Relaxed crystal structures

Mn3Fe2Ge2Si (Cmcm), relaxed in r2SCAN:
{"group": "Cmcm", "cell": {"a": 12.379, "b": 7.047, "c": 4.821}, "sites": [["Fe", "8e", 0.3387, 0, 0], ["Mn", "4c", 0, 0.2432, 0.25], ["Mn", "8g", 0.1168, 0.8715, 0.25], ["Si", "4c", 0, 0.5966, 0.25], ["Ge", "8g", 0.3021, 0.6936, 0.25]]}

Mn3Fe2GeSi2 (Cmcm), relaxed in r2SCAN:
{"group": "Cmcm", "cell": {"a": 12.135, "b": 6.995, "c": 4.753}, "sites": [["Fe", "8e", 0.3293, 0, 0], ["Mn", "4c", 0, 0.2313, 0.25], ["Mn", "8g", 0.123, 0.8843, 0.25], ["Ge", "4c", 0, 0.6045, 0.25], ["Si", "8g", 0.2995, 0.7026, 0.25]]}

Mn3Fe2Ge2Si (Ibam), relaxed in r2SCAN:
{"group": "Ibam", "cell": {"a": 9.354, "b": 9.146, "c": 4.812}, "sites": [["Si", "4a", 0, 0, 0.25], ["Mn", "4b", 0.5, 0, 0.25], ["Mn", "8j", 0.0836, 0.2216, 0], ["Fe", "8j", 0.7889, 0.0727, 0], ["Ge", "8j", 0.1596, 0.6634, 0]]}

Mn3Fe2Ge2Si (Cm), relaxed in r2SCAN:
{"group": "Cm", "cell": {"a": 6.89, "b": 12.024, "c": 5.272, "beta": 91.21}, "sites": [["Mn", "2a", 0, 0, 0], ["Mn", "2a", 0.0122, 0, 0.5026], ["Mn", "4b", 0.0149, 0.3328, 0.498], ["Mn", "4b", 0.0199, 0.3459, 0.9954], ["Fe", "4b", 0.1854, 0.1627, 0.7074], ["Fe", "4b", 0.3427, 0.3378, 0.2856], ["Ge", "4b", 0.1927, 0.1562, 0.2286], ["Ge", "4b", 0.342, 0.338, 0.7627], ["Si", "2a", 0.3699, 0, 0.7112], ["Si", "2a", 0.6552, 0, 0.289]]}
